Relaxed structures from a DFT study of a single Rh adatom at an A step (with a square microfacet), with In in every second site of its edge, of Rh(111)

They can include metastable forms and reference structures, such as a clean host or a free molecule. Learned potentials proposed many of the starting structures, and made any amorphous part.

A clean slab (In2Rh78, net moment 2.4 μB), relaxed in r2SCAN+rVV10 with the first 40 atoms held:
80
Lattice="10.7147 0 0 0 11.0444 0 0 0 24.2" pbc="T T F"
Rh 0 1.299 2
Rh 2.678 1.299 2
Rh 5.357 1.299 2
Rh 8.036 1.299 2
Rh 1.339 10.07 2.459
Rh 4.018 10.07 2.459
Rh 6.696 10.07 2.459
Rh 9.375 10.07 2.459
Rh 0 7.796 2.919
Rh 2.678 7.796 2.919
Rh 5.357 7.796 2.919
Rh 8.036 7.796 2.919
Rh 1.339 5.522 3.378
Rh 4.018 5.522 3.378
Rh 6.696 5.522 3.378
Rh 9.375 5.522 3.378
Rh 0 3.248 3.837
Rh 2.678 3.248 3.837
Rh 5.357 3.248 3.837
Rh 8.036 3.248 3.837
Rh 1.339 0.974 4.297
Rh 4.018 0.974 4.297
Rh 6.696 0.974 4.297
Rh 9.375 0.974 4.297
Rh 0 9.745 4.756
Rh 2.678 9.745 4.756
Rh 5.357 9.745 4.756
Rh 8.036 9.745 4.756
Rh 1.339 7.471 5.216
Rh 4.018 7.471 5.216
Rh 6.696 7.471 5.216
Rh 9.375 7.471 5.216
Rh 0 5.197 5.675
Rh 2.678 5.197 5.675
Rh 5.357 5.197 5.675
Rh 8.036 5.197 5.675
Rh 1.339 2.924 6.134
Rh 4.018 2.924 6.134
Rh 6.696 2.924 6.134
Rh 9.375 2.924 6.134
Rh 0.001 0.657 6.589
Rh 2.677 0.657 6.589
Rh 5.358 0.657 6.589
Rh 8.035 0.657 6.589
Rh 1.339 9.438 7.026
Rh 4.018 9.426 7.017
Rh 6.696 9.438 7.026
Rh 9.375 9.426 7.017
Rh 2.68 7.163 7.487
Rh 5.356 7.163 7.487
Rh 8.037 7.163 7.487
Rh 10.713 7.163 7.487
Rh 1.339 4.886 7.928
Rh 4.018 4.883 7.932
Rh 6.696 4.886 7.928
Rh 9.375 4.883 7.932
Rh 0.003 2.592 8.4
Rh 2.675 2.592 8.4
Rh 5.36 2.592 8.4
Rh 8.033 2.592 8.4
Rh 1.339 0.315 8.921
Rh 4.018 0.307 8.892
Rh 6.696 0.315 8.921
Rh 9.375 0.307 8.892
Rh 0.006 9.104 9.287
Rh 2.672 9.104 9.287
Rh 5.363 9.104 9.287
Rh 8.029 9.104 9.287
Rh 1.339 6.841 9.753
Rh 4.018 6.831 9.754
Rh 6.696 6.841 9.753
Rh 9.375 6.831 9.754
Rh 0.016 4.606 10.188
Rh 2.662 4.606 10.188
Rh 5.373 4.606 10.188
Rh 8.02 4.606 10.188
Rh 1.339 2.341 10.642
Rh 6.696 2.341 10.642
In 4.018 2.225 10.913
In 9.375 2.225 10.913

A clean slab (In2Rh78), relaxed in PBEsol with the first 40 atoms held:
80
Lattice="10.692 0 0 0 11.0211 0 0 0 24.1489" pbc="T T F"
Rh 0 1.297 1.996
Rh 2.673 1.297 1.996
Rh 5.346 1.297 1.996
Rh 8.019 1.297 1.996
Rh 1.336 10.049 2.454
Rh 4.009 10.049 2.454
Rh 6.682 10.049 2.454
Rh 9.355 10.049 2.454
Rh 0 7.78 2.913
Rh 2.673 7.78 2.913
Rh 5.346 7.78 2.913
Rh 8.019 7.78 2.913
Rh 1.336 5.511 3.371
Rh 4.009 5.511 3.371
Rh 6.682 5.511 3.371
Rh 9.355 5.511 3.371
Rh 0 3.241 3.829
Rh 2.673 3.241 3.829
Rh 5.346 3.241 3.829
Rh 8.019 3.241 3.829
Rh 1.336 0.972 4.288
Rh 4.009 0.972 4.288
Rh 6.682 0.972 4.288
Rh 9.355 0.972 4.288
Rh 0 9.725 4.746
Rh 2.673 9.725 4.746
Rh 5.346 9.725 4.746
Rh 8.019 9.725 4.746
Rh 1.336 7.455 5.205
Rh 4.009 7.455 5.205
Rh 6.682 7.455 5.205
Rh 9.355 7.455 5.205
Rh 0 5.186 5.663
Rh 2.673 5.186 5.663
Rh 5.346 5.186 5.663
Rh 8.019 5.186 5.663
Rh 1.336 2.917 6.122
Rh 4.009 2.917 6.122
Rh 6.682 2.917 6.122
Rh 9.355 2.917 6.122
Rh 0.002 0.656 6.568
Rh 2.671 0.656 6.568
Rh 5.348 0.656 6.568
Rh 8.017 0.656 6.568
Rh 1.336 9.419 7.002
Rh 4.009 9.41 6.995
Rh 6.682 9.419 7.002
Rh 9.355 9.41 6.995
Rh 2.674 7.151 7.463
Rh 5.345 7.151 7.463
Rh 8.02 7.151 7.463
Rh 10.691 7.151 7.463
Rh 1.336 4.875 7.904
Rh 4.009 4.873 7.912
Rh 6.682 4.875 7.904
Rh 9.355 4.873 7.912
Rh 0.003 2.586 8.379
Rh 2.67 2.586 8.379
Rh 5.349 2.586 8.379
Rh 8.015 2.586 8.379
Rh 1.336 0.316 8.901
Rh 4.009 0.303 8.864
Rh 6.682 0.316 8.901
Rh 9.355 0.303 8.864
Rh 0.006 9.082 9.255
Rh 2.666 9.082 9.255
Rh 5.352 9.082 9.255
Rh 8.012 9.082 9.255
Rh 1.336 6.831 9.716
Rh 4.009 6.815 9.72
Rh 6.682 6.831 9.716
Rh 9.355 6.815 9.72
Rh 0.017 4.606 10.155
Rh 2.656 4.606 10.155
Rh 5.363 4.606 10.155
Rh 8.002 4.606 10.155
Rh 1.336 2.354 10.605
Rh 6.682 2.354 10.605
In 4.009 2.231 10.889
In 9.355 2.231 10.889

A clean slab (In2Rh78), relaxed in RPBE with the first 40 atoms held:
80
Lattice="10.9002 0 0 0 11.2357 0 0 0 24.6191" pbc="T T F"
Rh 0 1.322 2.035
Rh 2.725 1.322 2.035
Rh 5.45 1.322 2.035
Rh 8.175 1.322 2.035
Rh 1.362 10.244 2.502
Rh 4.087 10.244 2.502
Rh 6.812 10.244 2.502
Rh 9.537 10.244 2.502
Rh 0 7.931 2.969
Rh 2.725 7.931 2.969
Rh 5.45 7.931 2.969
Rh 8.175 7.931 2.969
Rh 1.362 5.618 3.437
Rh 4.087 5.618 3.437
Rh 6.812 5.618 3.437
Rh 9.537 5.618 3.437
Rh 0 3.305 3.904
Rh 2.725 3.305 3.904
Rh 5.45 3.305 3.904
Rh 8.175 3.305 3.904
Rh 1.362 0.991 4.371
Rh 4.087 0.991 4.371
Rh 6.812 0.991 4.371
Rh 9.537 0.991 4.371
Rh 0 9.914 4.839
Rh 2.725 9.914 4.839
Rh 5.45 9.914 4.839
Rh 8.175 9.914 4.839
Rh 1.362 7.601 5.306
Rh 4.087 7.601 5.306
Rh 6.812 7.601 5.306
Rh 9.537 7.601 5.306
Rh 0 5.287 5.773
Rh 2.725 5.287 5.773
Rh 5.45 5.287 5.773
Rh 8.175 5.287 5.773
Rh 1.362 2.974 6.241
Rh 4.087 2.974 6.241
Rh 6.812 2.974 6.241
Rh 9.537 2.974 6.241
Rh 0.001 0.67 6.691
Rh 2.723 0.67 6.691
Rh 5.451 0.67 6.691
Rh 8.173 0.67 6.691
Rh 1.362 9.603 7.133
Rh 4.087 9.592 7.124
Rh 6.812 9.603 7.133
Rh 9.537 9.592 7.124
Rh 2.726 7.289 7.605
Rh 5.449 7.289 7.605
Rh 8.176 7.289 7.605
Rh 10.899 7.289 7.605
Rh 1.362 4.968 8.055
Rh 4.087 4.966 8.061
Rh 6.812 4.968 8.055
Rh 9.537 4.966 8.061
Rh 0.003 2.633 8.545
Rh 2.722 2.633 8.545
Rh 5.453 2.633 8.545
Rh 8.172 2.633 8.545
Rh 4.087 0.309 9.03
Rh 9.537 0.309 9.03
Rh 1.362 0.321 9.067
Rh 6.812 0.321 9.067
Rh 0.007 9.259 9.431
Rh 2.718 9.259 9.431
Rh 5.457 9.259 9.431
Rh 8.168 9.259 9.431
Rh 4.087 6.945 9.908
Rh 9.537 6.945 9.908
Rh 1.362 6.966 9.904
Rh 6.812 6.966 9.904
Rh 0.017 4.697 10.35
Rh 2.707 4.697 10.35
Rh 5.467 4.697 10.35
Rh 8.157 4.697 10.35
Rh 1.362 2.401 10.822
Rh 6.812 2.401 10.822
In 4.087 2.268 11.129
In 9.537 2.268 11.129
